Relaxed structures from a DFT study of a Ge dangling bond (backed by three Ge) near the interface of HfO2 on Ge(001)

They can include metastable forms and reference structures, such as a clean host or a free molecule. Learned potentials proposed many of the starting structures, and made any amorphous part.

A periodic cell (Ge176H7Hf74O172, charge -1), relaxed in HSE06:
429
Lattice="11.3521 11.3521 0 -11.3521 11.3521 0 -0.0988 -0.4446 27.7928" pbc="T T T"
Ge -0.277 20.16 0.42
Ge 0.397 2.472 0.525
Ge -5.536 7.937 0.516
Ge 5.932 7.937 0.483
Ge -0.263 8.73 0.466
Ge 0.298 13.67 0.48
Ge -3.151 16.846 0.545
Ge -3.259 5.509 0.591
Ge -2.583 11.232 0.631
Ge -8.684 11.395 0.628
Ge 3.339 4.992 0.678
Ge 2.637 11.298 0.66
Ge 8.765 11.307 0.696
Ge -6.215 14.59 0.682
Ge 5.08 14.561 0.674
Ge 3.252 16.296 0.658
Ge -1.553 7.001 1.697
Ge -4.278 9.754 1.711
Ge 7.099 9.776 1.741
Ge -1.502 18.373 1.661
Ge 4.256 6.89 1.939
Ge -7.135 12.723 1.941
Ge 4.181 12.68 1.931
Ge 1.414 15.358 1.916
Ge 4.159 18.215 1.935
Ge 1.498 4.093 1.983
Ge 1.285 9.828 2.026
Ge 1.279 21.261 1.974
Ge -1.257 1.397 2.071
Ge -1.323 12.685 2.068
Ge 6.886 15.428 2.086
Ge -4.414 15.479 2.072
Ge -0.055 16.93 3.141
Ge -0.068 5.591 3.17
Ge -5.68 11.207 3.2
Ge 5.667 11.213 3.211
Ge -2.891 8.393 3.262
Ge 2.798 8.371 3.283
Ge -2.843 19.747 3.252
Ge 2.753 19.753 3.258
Ge 2.758 13.992 3.443
Ge -2.871 14.083 3.354
Ge 8.49 14.093 3.364
Ge 5.642 5.599 3.495
Ge -0.019 11.232 3.521
Ge -8.548 14.017 3.471
Ge 5.586 16.942 3.479
Ge 0.007 22.617 3.529
Ge -1.447 4.22 4.719
Ge 1.363 6.95 4.672
Ge -7.126 9.825 4.667
Ge 4.238 9.827 4.684
Ge -4.281 12.602 4.698
Ge 7.079 12.601 4.702
Ge -1.444 15.567 4.697
Ge 1.346 18.311 4.656
Ge -4.296 7.034 4.774
Ge 7.1 7.051 4.781
Ge -1.506 9.783 4.771
Ge -7.137 15.484 4.823
Ge 4.173 15.466 4.808
Ge -1.48 21.148 4.768
Ge 1.393 12.644 4.907
Ge -9.934 12.666 4.92
Ge 2.767 5.567 6.148
Ge -0.034 8.372 6.122
Ge -5.673 14.044 6.146
Ge 5.669 14.052 6.135
Ge 2.757 16.937 6.142
Ge -0.027 19.726 6.134
Ge -0.046 2.792 6.196
Ge -2.86 5.62 6.17
Ge -5.728 8.449 6.166
Ge 5.65 8.453 6.164
Ge -8.48 11.213 6.215
Ge -2.894 11.237 6.169
Ge 2.862 11.215 6.209
Ge 8.474 11.238 6.167
Ge -0.05 14.145 6.186
Ge -2.837 16.966 6.172
Ge -4.283 4.156 7.546
Ge 4.195 7.005 7.529
Ge 1.382 9.79 7.546
Ge -4.273 15.506 7.54
Ge -1.471 1.335 7.573
Ge 1.388 4.195 7.613
Ge -1.431 7.013 7.601
Ge -4.295 9.849 7.599
Ge 7.071 9.857 7.597
Ge -7.067 12.666 7.613
Ge -1.478 12.692 7.564
Ge 4.277 12.67 7.603
Ge 1.38 15.558 7.607
Ge -1.426 18.366 7.615
Ge 4.18 18.36 7.554
Ge 1.392 21.143 7.563
Ge -5.726 5.586 8.947
Ge 5.623 5.577 8.927
Ge -0.036 11.244 8.937
Ge -0.023 -0.105 8.956
Ge -2.848 2.789 8.995
Ge 2.837 2.758 8.985
Ge -0.02 5.61 9.023
Ge -8.567 8.406 9.022
Ge 2.776 8.384 8.977
Ge -2.837 8.466 9.009
Ge 8.52 8.472 9.017
Ge -5.666 11.258 9.044
Ge 5.688 11.265 9.026
Ge -2.855 14.138 8.996
Ge 2.843 14.135 8.979
Ge -0.015 16.967 9.046
Ge 1.391 1.329 10.341
Ge -4.283 7.009 10.329
Ge 7.044 7.018 10.308
Ge 4.209 9.816 10.33
Ge 1.385 12.686 10.299
Ge -1.397 4.179 10.425
Ge 4.223 4.21 10.423
Ge -7.131 9.835 10.396
Ge -4.228 12.702 10.42
Ge 7.105 12.718 10.407
Ge -1.422 15.538 10.432
Ge 4.233 15.565 10.449
Ge 1.363 7.032 10.466
Ge -1.403 9.875 10.47
Ge 9.945 9.887 10.484
Ge 1.356 18.397 10.502
Ge -2.82 5.673 11.75
Ge 5.595 8.377 11.73
Ge 2.8 11.271 11.679
Ge 0.048 2.735 11.814
Ge -5.697 8.4 11.758
Ge -8.555 11.287 11.759
Ge -5.68 14.109 11.785
Ge 0.024 14.063 11.786
Ge 5.691 14.118 11.823
Ge -2.863 17.048 11.751
Ge 2.713 5.552 11.869
Ge -2.758 11.375 11.889
Ge 8.575 11.401 11.872
Ge 2.767 16.966 11.895
Ge -0.019 8.451 11.959
Ge -0.006 19.847 11.998
Ge 6.992 9.944 13.009
Ge -4.042 4.076 13.136
Ge -4.286 9.924 13.093
Ge 4.143 12.699 13.104
Ge -4.119 15.453 13.107
Ge 4.163 6.969 13.21
Ge -7.18 12.747 13.154
Ge -7.127 7.031 13.258
Ge 1.481 9.958 13.258
Ge 1.317 15.519 13.262
Ge -1.358 1.461 13.373
Ge 1.24 4.247 13.351
Ge -1.365 6.904 13.351
Ge -9.874 9.968 13.361
Ge -1.285 12.734 13.405
Ge -1.515 18.409 13.357
Ge -5.423 5.65 14.286
Ge -5.516 16.966 14.33
Ge -5.815 11.235 14.444
Ge 5.457 11.166 14.426
Ge -3.071 8.337 14.472
Ge 8.039 8.397 14.525
Ge -2.269 14.686 14.543
Ge -0.553 16.481 14.489
Ge 2.635 2.629 14.642
Ge -2.139 3.451 14.632
Ge 3.139 8.743 14.579
Ge -8.095 8.836 14.636
Ge 2.663 13.941 14.597
O -4.482 7.189 14.687
O 6.705 7.174 14.684
Ge 0.259 0.244 14.802
Ge 0.379 11.509 14.855
Ge -0.382 5.277 14.97
O 4.35 9.977 15.238
O -6.952 10.112 15.255
O 1.517 1.409 15.46
H -5.019 11.949 15.549
H 6.261 11.857 15.536
O 1.596 12.744 15.54
O 3.8 14.507 15.741
H -0.105 16.756 15.919
O -5.431 5.227 16.013
O 2.504 8.402 16.147
O 7.558 8.936 16.147
O -7.814 14.168 16.128
O -5.534 16.586 16.062
O -8.607 8.442 16.213
O -3.22 8.799 16.2
O -0.318 10.779 16.248
O -2.729 14.463 16.226
O -2.704 3.024 16.263
O 3.016 5.561 16.33
O 10.868 11.042 16.255
O 3.131 17.094 16.309
O -2.797 5.913 16.695
O -2.932 17.397 16.674
Hf -4.636 7.1 16.827
Hf 6.53 7.169 16.871
O -0.045 7.857 17.015
O -6.142 8.21 17.136
O 4.82 7.962 17.31
Hf 1.877 6.835 17.387
O -9.212 10.67 17.414
O 4.246 12.01 17.372
Hf 4.06 15.745 17.367
Hf -3.849 4.17 17.463
Hf 3.991 4.347 17.541
Hf 4.046 9.781 17.543
O 2.106 10.593 17.514
O -3.207 11.91 17.478
O -6.977 11.982 17.521
O -5.545 14.443 17.53
O 5.777 14.392 17.478
Hf -3.817 15.625 17.484
Hf 2.118 18.34 17.522
O 0.445 19.443 17.452
O 8.073 11.891 17.566
Hf -8.865 12.649 17.635
O -1.661 20.249 17.567
Hf -7.255 9.775 17.752
Hf 2.36 12.575 17.837
O 0.323 5.586 17.913
Hf 0.337 9.633 17.944
O 6.014 10.349 17.883
O 2.258 14.624 17.86
O 0.315 17.083 17.885
Hf 0.181 21.376 17.941
Hf -3.276 9.867 18.008
Hf 6.146 12.481 18.005
Hf -1.414 18.298 18.002
O 2.191 3.286 18.139
Hf 8.049 9.878 18.089
O -5.148 10.413 18.051
Hf -5.064 12.554 18.089
Hf -1.432 6.61 18.226
O -5.446 5.679 18.35
O -5.385 16.984 18.429
O -3.56 7.742 18.52
O 7.605 7.794 18.546
Hf -1.58 12.812 18.486
O 0.43 1.042 18.563
Hf -1.696 1.522 18.59
O -1.424 10.671 18.616
O 0.465 12.534 18.63
O -8.457 8.327 18.822
O 1.924 8.299 18.843
O -0.893 14.784 18.827
O 2.866 16.878 18.845
O -0.917 3.402 18.906
O 2.877 5.653 18.866
O -3.349 14.032 18.912
O -3.002 5.239 18.982
O 7.95 14.089 18.959
O -2.82 16.641 19.001
O 9.818 10.818 19.11
Hf 0.948 15.588 19.063
Hf 0.864 4.209 19.31
O -1.034 8.315 19.252
O 3.962 9.87 19.593
O -10.333 10.097 19.825
O -7.051 10.115 19.805
O 2.795 12.439 19.849
O -8.474 12.473 19.757
Hf -4.506 6.478 19.936
O 5.663 12.244 19.901
O -7.1 15.026 19.903
O 4.242 15.03 19.941
O -1.13 18.51 19.931
O 0.645 10.256 20.011
O -5.408 12.326 20.026
Hf -4.465 17.832 19.96
O -3.377 10.08 20.091
O 7.53 10.263 20.068
O -1.015 5.792 20.181
Hf -2.326 15.202 20.4
Hf -2.288 3.975 20.472
O -1.38 12.789 20.524
O -1.639 1.584 20.647
O -5.276 8.191 20.61
O 5.964 8.159 20.591
Hf -1.445 9.692 20.636
Hf -10.316 12.074 20.572
Hf -8.655 9.138 20.716
Hf 2.383 9.068 20.717
O 1.175 14.337 20.685
O 1.104 2.745 20.841
Hf 3.45 5.388 20.822
Hf 5.619 10.238 20.757
Hf 0.958 12.291 20.807
Hf 3.404 16.731 20.813
O 1.241 16.904 20.839
Hf -5.282 10.288 20.947
Hf -6.929 13.343 20.912
O 1.328 5.301 21.012
Hf 4.398 13.398 20.984
Hf 9.176 10.744 21.138
O -3.491 5.444 21.338
O 3.29 7.321 21.332
O -3.567 16.589 21.277
O -5.978 5.746 21.421
O 3.381 18.66 21.352
O 5.37 5.784 21.481
O -0.903 15.977 21.546
Hf -0.34 18.162 21.668
O -1.982 8.181 21.889
O -0.911 3.966 22.034
Hf -0.472 6.518 21.991
O 0.704 8.244 21.984
O -9.312 10.858 21.994
O -1.978 20.338 21.96
O -3.359 3.098 22.116
O 4.05 9.521 22.078
O 1.84 10.805 22.085
O 0.908 19.713 22.065
O -7.172 9.501 22.205
O -0.763 10.841 22.233
O 10.932 11.336 22.162
O -3.112 14.305 22.152
O 5.248 11.7 22.344
Hf -6.215 7.711 22.424
Hf 5.087 7.712 22.406
O -3.489 11.444 22.4
O -6.039 11.688 22.426
O 3.037 13.098 22.42
O 8.152 11.734 22.532
Hf -1.995 12.64 22.497
O -8.18 13.163 22.522
O -5.941 14.412 22.487
Hf 0.804 15.338 22.458
O 2.842 15.793 22.52
Hf 1.099 3.815 22.619
O 3.121 4.406 22.573
O 5.202 14.517 22.606
Hf -4.646 4.518 22.755
O -4.668 9.202 22.838
O 6.609 9.322 22.752
O 0.195 13.286 22.81
Hf -4.562 15.796 22.818
Hf -1.736 2.031 22.873
O -1.848 18.046 23.044
O 6.804 6.73 23.324
Hf 0.544 21.248 23.309
O -4.659 6.65 23.405
Hf 0.527 9.714 23.434
Hf -7.801 11.235 23.381
Hf 3.431 11.243 23.404
O 0.279 2.139 23.544
O 0.709 5.67 23.509
O -1.843 6.318 23.514
Hf 8.345 8.325 23.581
O 0.407 17.101 23.586
Hf -3.022 8.118 23.719
Hf 6.613 11.173 23.896
Hf -4.702 11.166 24.032
Hf -7.425 14.551 23.959
Hf 3.601 14.569 23.966
O 2.376 9.66 24.269
O -9.02 9.81 24.303
O -6.81 7.477 24.35
O 4.661 7.467 24.374
O -1.041 20.469 24.406
O -1.996 3.404 24.509
O -1.075 8.942 24.454
O -1.165 14.865 24.525
O 1.587 15.001 24.511
O -1.76 12.392 24.561
O -3.497 15.813 24.595
O -6.083 16.031 24.599
O 1.958 3.673 24.672
O 4.831 10.475 24.719
O 9.312 12.355 24.695
Hf -1.641 16.903 24.68
O -4.178 4.571 24.758
O -6.465 10.44 24.783
O 2.679 12.734 24.794
O -3.345 9.905 24.908
O 7.934 9.947 24.911
O -8.209 12.744 24.943
O -4.341 12.986 24.857
Hf 0.572 13.177 24.868
O 4.582 16.077 24.88
O 0.296 11.117 24.983
O 6.652 12.915 24.959
O -11.065 11.237 25.09
Hf -2.151 5.343 25.213
Hf 1.148 1.715 25.304
Hf -5.429 6.237 25.316
Hf 6.241 6.374 25.27
O -3.098 18.359 25.328
Hf 1.434 17.041 25.442
Hf 1.397 5.638 25.465
O -3.355 7.003 25.521
Hf -7.763 8.84 25.587
Hf 3.624 8.787 25.6
Hf -1.596 10.59 25.61
Hf 9.739 10.627 25.596
Hf -2.738 13.995 25.552
O 2.186 7.401 25.731
Hf 8.222 13.672 25.79
O 2.167 18.802 25.762
O -0.416 5.652 26.158
O -0.352 17.195 26.162
O 5.316 7.821 26.638
O -0.162 2.479 26.691
O -6.205 7.775 26.683
O -0.413 13.548 26.655
O 2.622 4.859 26.895
O 2.448 16.112 26.898
H 0.335 19.385 26.913
O -2.83 4.077 27.014
H 0.376 7.885 26.992
O -2.774 11.751 26.954
O 8.508 11.911 27.056
H 5.478 13.742 27.059
H -5.855 13.77 27.059
O -2.766 15.243 27.136
O 3.295 9.833 27.278
O -8.056 9.906 27.265
O -1.439 9.646 27.584
O 9.86 9.745 27.585
O -9.812 12.219 27.608
O -4.561 17.42 27.554
O -4.731 6.021 27.657
O 1.403 12.024 27.729
